Relaxed structures from a DFT study of Se on Ru's site at the coherent twin boundary on (10-11) in Ru (P63/mmc)

They can include metastable forms and reference structures, such as a clean host or a free molecule. Learned potentials proposed many of the starting structures, and made any amorphous part.

A guest at one site (Ru251Se), relaxed in r2SCAN:
252
Lattice="0 -9.7272 0 9.465 4.8636 0 0 0 37.0777" pbc="T T T"
Ru 8.108 -4.653 0.8
Ru 0.001 -4.646 0.805
Ru 2.704 -4.6 0.806
Ru 5.408 -4.646 0.805
Ru 1.339 0.189 0.796
Ru 4.07 0.189 0.796
Ru 6.765 0.211 0.8
Se 2.704 -7.256 1.148
Ru 1.348 -2.401 1.145
Ru 4.061 -2.401 1.145
Ru 6.778 -2.404 1.147
Ru 9.418 -2.398 1.135
Ru 5.455 2.466 1.135
Ru 8.096 2.459 1.147
Ru 5.41 -0.922 2.85
Ru 9.464 3.941 2.85
Ru 6.765 -5.765 2.858
Ru 1.338 -5.748 2.88
Ru 4.07 -5.748 2.88
Ru 2.704 -0.906 2.854
Ru 8.108 -0.901 2.858
Ru 1.336 -8.413 3.245
Ru 2.704 -3.539 3.196
Ru 5.411 -3.523 3.205
Ru 8.117 -3.526 3.201
Ru 4.072 1.314 3.245
Ru 6.756 1.338 3.201
Ru 9.463 1.34 3.205
Ru 2.704 -6.901 4.925
Ru 5.412 -6.901 4.931
Ru 1.352 -2.043 4.926
Ru 4.056 -2.043 4.926
Ru 6.762 -2.037 4.928
Ru 9.461 -2.037 4.931
Ru 8.112 2.827 4.928
Ru 0.007 -9.513 5.229
Ru 6.76 -4.658 5.247
Ru 2.704 0.194 5.244
Ru 5.402 0.214 5.229
Ru 8.114 0.206 5.247
Ru 1.348 -4.651 5.251
Ru 4.06 -4.651 5.251
Ru 1.352 -8.028 6.948
Ru -0.001 -3.169 6.947
Ru 2.704 -3.175 6.941
Ru 5.409 -3.169 6.947
Ru 8.112 -3.17 6.945
Ru 4.057 1.699 6.948
Ru 6.761 1.694 6.945
Ru 2.704 -5.754 7.333
Ru 5.41 -5.746 7.337
Ru 1.349 -0.878 7.339
Ru 4.06 -0.878 7.339
Ru 6.761 -0.881 7.337
Ru 9.463 -0.882 7.337
Ru 8.113 3.983 7.337
Ru 0.001 -9.181 9.221
Ru 1.352 -6.941 9.224
Ru 4.056 -6.941 9.224
Ru 1.352 -4.317 9.223
Ru 4.056 -4.317 9.223
Ru 6.761 -4.317 9.222
Ru 0 -2.077 9.22
Ru 2.704 -2.076 9.218
Ru 5.409 -2.077 9.22
Ru 8.113 -2.079 9.221
Ru 2.704 0.545 9.217
Ru 5.408 0.546 9.221
Ru 8.113 0.546 9.222
Ru 6.761 2.785 9.221
Ru 0 -5.747 11.107
Ru 2.704 -5.747 11.106
Ru 5.409 -5.747 11.107
Ru 1.353 -0.885 11.108
Ru 4.056 -0.885 11.108
Ru 6.761 -0.885 11.107
Ru 8.112 3.979 11.107
Ru 1.352 -8.034 11.499
Ru 0.001 -3.17 11.497
Ru 2.704 -3.169 11.496
Ru 5.408 -3.17 11.497
Ru 8.113 -3.17 11.497
Ru 4.057 1.694 11.499
Ru 6.76 1.694 11.497
Ru 0 -9.523 13.196
Ru 1.352 -4.66 13.197
Ru 4.056 -4.66 13.197
Ru 6.761 -4.661 13.196
Ru 2.704 0.203 13.195
Ru 5.409 0.204 13.196
Ru 8.113 0.203 13.196
Ru 0 -6.907 13.516
Ru 2.704 -6.907 13.517
Ru 5.408 -6.907 13.516
Ru 1.352 -2.043 13.516
Ru 4.057 -2.043 13.516
Ru 6.761 -2.043 13.516
Ru 8.113 2.82 13.516
Ru 1.352 -8.393 15.237
Ru 0 -3.529 15.237
Ru 2.704 -3.529 15.236
Ru 5.408 -3.529 15.237
Ru 8.113 -3.529 15.236
Ru 4.057 1.335 15.237
Ru 6.761 1.335 15.236
Ru 1.352 -5.771 15.583
Ru 4.057 -5.771 15.583
Ru 6.761 -5.771 15.583
Ru 0 -0.908 15.583
Ru 2.704 -0.907 15.582
Ru 5.408 -0.908 15.583
Ru 8.113 -0.907 15.583
Ru 0 -7.266 17.289
Ru 2.704 -7.266 17.289
Ru 1.352 -2.403 17.289
Ru 4.057 -2.403 17.289
Ru 6.761 -2.403 17.289
Ru 5.408 2.461 17.289
Ru 8.113 2.461 17.289
Ru 0 -4.648 17.63
Ru 2.704 -4.647 17.63
Ru 5.408 -4.648 17.63
Ru 8.113 -4.647 17.63
Ru 1.352 0.216 17.63
Ru 4.056 0.216 17.63
Ru 6.761 0.216 17.63
Ru 1.352 -6.138 19.343
Ru 4.057 -6.138 19.343
Ru 6.761 -6.138 19.343
Ru 0 -1.274 19.343
Ru 2.704 -1.274 19.343
Ru 5.408 -1.274 19.343
Ru 8.113 -1.274 19.343
Ru 0 -8.383 19.684
Ru 1.352 -3.519 19.684
Ru 4.056 -3.519 19.684
Ru 6.761 -3.519 19.684
Ru 2.704 1.345 19.684
Ru 5.408 1.345 19.684
Ru 8.113 1.345 19.684
Ru 0 -5.014 21.39
Ru 2.704 -5.013 21.39
Ru 5.409 -5.014 21.39
Ru 8.113 -5.014 21.39
Ru 1.352 -0.15 21.391
Ru 4.056 -0.15 21.391
Ru 6.761 -0.15 21.39
Ru 1.352 -7.256 21.737
Ru 4.056 -7.256 21.737
Ru 0 -2.393 21.737
Ru 2.704 -2.392 21.737
Ru 5.409 -2.393 21.737
Ru 8.113 -2.392 21.737
Ru 6.761 2.471 21.737
Ru 0 -8.742 23.457
Ru 1.352 -3.879 23.457
Ru 4.056 -3.879 23.457
Ru 6.761 -3.878 23.457
Ru 2.704 0.985 23.457
Ru 5.408 0.985 23.457
Ru 8.113 0.985 23.457
Ru 0 -6.125 23.778
Ru 2.704 -6.125 23.777
Ru 5.409 -6.125 23.778
Ru 1.352 -1.261 23.778
Ru 4.056 -1.261 23.778
Ru 6.761 -1.261 23.777
Ru 8.113 3.603 23.777
Ru 1.353 -7.615 25.476
Ru 4.056 -7.615 25.476
Ru -0.001 -2.752 25.475
Ru 2.704 -2.751 25.476
Ru 5.409 -2.752 25.475
Ru 8.113 -2.752 25.476
Ru 6.76 2.112 25.476
Ru 1.352 -5.037 25.866
Ru 4.056 -5.037 25.866
Ru 6.761 -5.037 25.866
Ru 0 -0.175 25.867
Ru 2.704 -0.174 25.866
Ru 5.408 -0.175 25.867
Ru 8.113 -0.174 25.866
Ru 1.352 -8.707 27.752
Ru -0.001 -6.467 27.755
Ru 2.704 -6.467 27.752
Ru 5.409 -6.467 27.755
Ru 0.001 -3.843 27.752
Ru 2.704 -3.844 27.752
Ru 5.408 -3.843 27.752
Ru 8.112 -3.843 27.752
Ru 1.352 -1.604 27.752
Ru 4.056 -1.604 27.752
Ru 6.761 -1.603 27.751
Ru 4.056 1.02 27.752
Ru 6.762 1.02 27.752
Ru 8.113 3.26 27.751
Ru 1.352 -5.039 29.638
Ru 4.057 -5.039 29.638
Ru 6.761 -5.039 29.637
Ru 0 -0.173 29.638
Ru 2.704 -0.176 29.637
Ru 5.409 -0.173 29.638
Ru 8.113 -0.175 29.637
Ru 1.351 -7.616 30.028
Ru 4.057 -7.616 30.028
Ru 0.001 -2.753 30.03
Ru 2.704 -2.755 30.029
Ru 5.408 -2.753 30.03
Ru 8.113 -2.75 30.027
Ru 6.761 2.113 30.027
Ru 2.704 -6.128 31.726
Ru 5.41 -6.125 31.728
Ru 1.351 -1.264 31.724
Ru 4.057 -1.264 31.724
Ru 6.762 -1.264 31.728
Ru 9.464 -1.262 31.728
Ru 8.112 3.6 31.728
Ru 1.351 -3.882 32.044
Ru 4.057 -3.882 32.044
Ru 6.759 -3.879 32.048
Ru 9.462 -3.881 32.046
Ru 2.704 0.985 32.048
Ru 5.411 0.982 32.046
Ru 8.114 0.984 32.048
Ru 1.35 -7.265 33.758
Ru 4.059 -7.265 33.758
Ru 2.704 -2.394 33.768
Ru 5.41 -2.39 33.772
Ru 8.111 -2.395 33.766
Ru 6.762 2.469 33.766
Ru 9.464 2.473 33.772
Ru 0.012 -5.025 34.128
Ru 2.704 -5.008 34.123
Ru 5.396 -5.025 34.128
Ru 8.114 -5.014 34.113
Ru 1.346 -0.158 34.109
Ru 4.062 -0.158 34.109
Ru 6.759 -0.15 34.113
Ru 0.001 -8.387 35.823
Ru 1.351 -3.513 35.824
Ru 4.058 -3.513 35.824
Ru 6.762 -3.521 35.821
Ru 2.704 1.322 35.79
Ru 5.408 1.34 35.823
Ru 8.112 1.342 35.821
Ru 1.32 -6.124 36.132
Ru 4.088 -6.124 36.132
Ru 6.761 -6.141 36.16
Ru 2.704 -1.264 36.173
Ru 5.41 -1.279 36.162
Ru 8.112 -1.277 36.16
Ru 9.464 3.585 36.162

A guest at one site (Ru251Se), relaxed in r2SCAN:
252
Lattice="0 -9.7272 0 9.465 4.8636 0 0 0 37.0777" pbc="T T T"
Ru 8.069 -4.653 0.813
Ru 2.709 -4.65 0.803
Ru 5.425 -4.646 0.803
Se 1.352 0.198 0.818
Ru 4.101 0.211 0.813
Ru 6.744 0.217 0.803
Ru 9.46 0.214 0.803
Ru 1.352 -2.449 1.142
Ru 4.056 -2.405 1.144
Ru 6.757 -2.398 1.148
Ru 5.412 2.466 1.148
Ru 8.114 2.459 1.144
Ru 2.717 -7.24 1.153
Ru 9.453 -2.376 1.153
Ru 1.352 -5.782 2.848
Ru 4.057 -5.768 2.858
Ru 6.759 -5.769 2.859
Ru 2.738 -0.922 2.89
Ru 5.41 -0.905 2.859
Ru 8.112 -0.905 2.858
Ru 9.432 3.942 2.89
Ru 1.352 -8.37 3.237
Ru 2.706 -3.535 3.202
Ru 5.41 -3.527 3.205
Ru 8.113 -3.525 3.203
Ru 4.056 1.339 3.203
Ru 6.76 1.337 3.205
Ru 9.464 1.329 3.202
Ru 2.71 -6.899 4.931
Ru 5.406 -6.906 4.926
Ru 1.352 -2.051 4.917
Ru 4.044 -2.033 4.913
Ru 6.763 -2.042 4.926
Ru 9.459 -2.035 4.931
Ru 8.125 2.83 4.913
Ru 1.352 -4.66 5.246
Ru 4.058 -4.662 5.241
Ru 6.759 -4.659 5.248
Ru 5.41 0.205 5.248
Ru 8.111 0.201 5.241
Ru 9.463 -4.652 5.255
Ru 2.706 0.211 5.255
Ru 1.352 -8.032 6.943
Ru 2.706 -3.167 6.948
Ru 5.406 -3.17 6.943
Ru 8.111 -3.169 6.947
Ru 4.058 1.695 6.947
Ru 6.763 1.694 6.943
Ru 9.463 1.696 6.948
Ru 0 -5.744 7.338
Ru 2.705 -5.744 7.338
Ru 5.41 -5.747 7.333
Ru 1.352 -0.881 7.338
Ru 4.058 -0.886 7.334
Ru 6.759 -0.883 7.333
Ru 8.112 3.978 7.334
Ru 0 -9.18 9.221
Ru 1.352 -6.939 9.22
Ru 4.056 -6.941 9.221
Ru 1.352 -4.315 9.221
Ru 4.056 -4.317 9.217
Ru 6.761 -4.319 9.223
Ru -0.001 -2.076 9.222
Ru 2.705 -2.076 9.222
Ru 5.41 -2.078 9.22
Ru 8.113 -2.077 9.221
Ru 2.704 0.547 9.221
Ru 5.408 0.545 9.223
Ru 8.113 0.547 9.217
Ru 6.759 2.786 9.22
Ru 0 -5.747 11.108
Ru 2.704 -5.747 11.108
Ru 5.409 -5.748 11.108
Ru 1.352 -0.884 11.106
Ru 4.057 -0.881 11.105
Ru 6.76 -0.884 11.108
Ru 8.112 3.982 11.105
Ru 1.352 -8.032 11.497
Ru 0 -3.169 11.497
Ru 2.704 -3.169 11.497
Ru 5.408 -3.17 11.497
Ru 8.113 -3.168 11.498
Ru 4.057 1.696 11.498
Ru 6.761 1.694 11.497
Ru 0 -9.523 13.195
Ru 1.352 -4.659 13.196
Ru 4.056 -4.659 13.195
Ru 6.76 -4.66 13.196
Ru 2.704 0.204 13.195
Ru 5.409 0.204 13.196
Ru 8.113 0.205 13.195
Ru 0 -6.906 13.516
Ru 2.704 -6.906 13.516
Ru 5.409 -6.906 13.516
Ru 1.352 -2.042 13.516
Ru 4.057 -2.042 13.516
Ru 6.761 -2.042 13.516
Ru 8.113 2.822 13.516
Ru 1.352 -8.392 15.236
Ru 0 -3.528 15.236
Ru 2.704 -3.528 15.236
Ru 5.409 -3.528 15.237
Ru 8.113 -3.528 15.236
Ru 4.056 1.336 15.236
Ru 6.761 1.335 15.237
Ru 1.352 -5.77 15.583
Ru 4.057 -5.77 15.583
Ru 6.761 -5.77 15.583
Ru 0 -0.907 15.583
Ru 2.704 -0.907 15.583
Ru 5.409 -0.907 15.583
Ru 8.113 -0.907 15.583
Ru 0 -7.266 17.289
Ru 2.704 -7.266 17.289
Ru 1.352 -2.402 17.289
Ru 4.056 -2.402 17.289
Ru 6.761 -2.402 17.289
Ru 5.409 2.461 17.289
Ru 8.113 2.462 17.289
Ru 0 -4.646 17.63
Ru 2.704 -4.646 17.63
Ru 5.408 -4.647 17.63
Ru 8.113 -4.646 17.63
Ru 1.352 0.217 17.63
Ru 4.056 0.217 17.63
Ru 6.761 0.217 17.63
Ru 1.352 -6.137 19.343
Ru 4.056 -6.137 19.343
Ru 6.761 -6.137 19.343
Ru 0 -1.274 19.343
Ru 2.704 -1.274 19.343
Ru 5.409 -1.273 19.343
Ru 8.113 -1.273 19.343
Ru 0 -8.382 19.684
Ru 1.352 -3.518 19.684
Ru 4.056 -3.518 19.684
Ru 6.761 -3.518 19.684
Ru 2.704 1.345 19.684
Ru 5.409 1.346 19.684
Ru 8.113 1.345 19.684
Ru 0 -5.013 21.39
Ru 2.704 -5.013 21.39
Ru 5.409 -5.014 21.39
Ru 8.113 -5.013 21.39
Ru 1.352 -0.15 21.391
Ru 4.056 -0.15 21.39
Ru 6.761 -0.15 21.39
Ru 1.352 -7.255 21.737
Ru 4.056 -7.256 21.737
Ru 0 -2.392 21.736
Ru 2.704 -2.392 21.736
Ru 5.409 -2.392 21.736
Ru 8.113 -2.392 21.737
Ru 6.761 2.472 21.736
Ru 0 -8.741 23.457
Ru 1.352 -3.878 23.457
Ru 4.056 -3.878 23.457
Ru 6.761 -3.878 23.457
Ru 2.704 0.986 23.457
Ru 5.409 0.986 23.457
Ru 8.113 0.986 23.457
Ru 0 -6.124 23.777
Ru 2.704 -6.124 23.777
Ru 5.408 -6.124 23.777
Ru 1.352 -1.261 23.777
Ru 4.057 -1.261 23.777
Ru 6.761 -1.261 23.777
Ru 8.113 3.602 23.777
Ru 1.352 -7.615 25.475
Ru 4.057 -7.615 25.476
Ru 0 -2.752 25.476
Ru 2.704 -2.752 25.476
Ru 5.409 -2.751 25.475
Ru 8.113 -2.752 25.476
Ru 6.761 2.112 25.475
Ru 1.352 -5.036 25.866
Ru 4.056 -5.038 25.867
Ru 6.76 -5.037 25.865
Ru 0 -0.174 25.866
Ru 2.704 -0.174 25.866
Ru 5.409 -0.174 25.865
Ru 8.113 -0.174 25.867
Ru 4.056 -1.604 27.75
Ru 8.114 3.26 27.75
Ru 1.352 -8.706 27.752
Ru 2.706 -6.467 27.754
Ru 5.408 -6.466 27.753
Ru 0.001 -3.843 27.752
Ru 2.703 -3.843 27.752
Ru 5.408 -3.843 27.751
Ru 8.112 -3.844 27.752
Ru 1.352 -1.602 27.753
Ru 6.761 -1.603 27.753
Ru 9.464 -1.603 27.754
Ru 4.057 1.019 27.752
Ru 6.761 1.021 27.751
Ru 1.352 -5.039 29.639
Ru 4.056 -5.038 29.639
Ru 6.761 -5.037 29.637
Ru 0 -0.174 29.636
Ru 2.704 -0.174 29.636
Ru 5.408 -0.173 29.637
Ru 8.113 -0.174 29.639
Ru 1.352 -7.615 30.029
Ru 4.056 -7.616 30.027
Ru 0.001 -2.751 30.028
Ru 2.703 -2.751 30.028
Ru 5.41 -2.754 30.028
Ru 8.113 -2.753 30.027
Ru 6.759 2.11 30.028
Ru 2.708 -6.129 31.724
Ru 5.407 -6.127 31.725
Ru 1.352 -1.26 31.729
Ru 4.059 -1.265 31.726
Ru 6.762 -1.263 31.725
Ru 9.462 -1.265 31.724
Ru 8.11 3.598 31.726
Ru -0.001 -8.749 32.044
Ru 1.352 -3.876 32.05
Ru 4.056 -3.882 32.045
Ru 6.761 -3.88 32.047
Ru 2.705 0.978 32.044
Ru 5.408 0.984 32.047
Ru 8.113 0.982 32.045
Ru 4.049 -7.269 33.784
Ru 1.352 -7.246 33.77
Ru 2.707 -2.4 33.762
Ru 5.407 -2.396 33.767
Ru 8.121 -2.405 33.784
Ru 6.763 2.468 33.767
Ru 9.462 2.464 33.762
Ru 0 -5.014 34.115
Ru 2.705 -5.014 34.115
Ru 5.41 -5.02 34.112
Ru 8.11 -5.02 34.108
Ru 1.352 -0.157 34.114
Ru 4.059 -0.157 34.108
Ru 6.76 -0.157 34.112
Ru 1.352 -3.513 35.831
Ru 4.058 -3.524 35.822
Ru 6.767 -3.523 35.825
Ru 9.448 -3.5 35.78
Ru 5.403 1.341 35.825
Ru 8.111 1.339 35.822
Ru 2.721 1.363 35.78
Ru 2.717 -1.3 36.142
Ru 9.452 3.563 36.142
Ru 1.352 -6.14 36.167
Ru 4.058 -6.124 36.171
Ru 6.755 -6.146 36.163
Ru 5.414 -1.282 36.163
Ru 8.111 -1.261 36.171
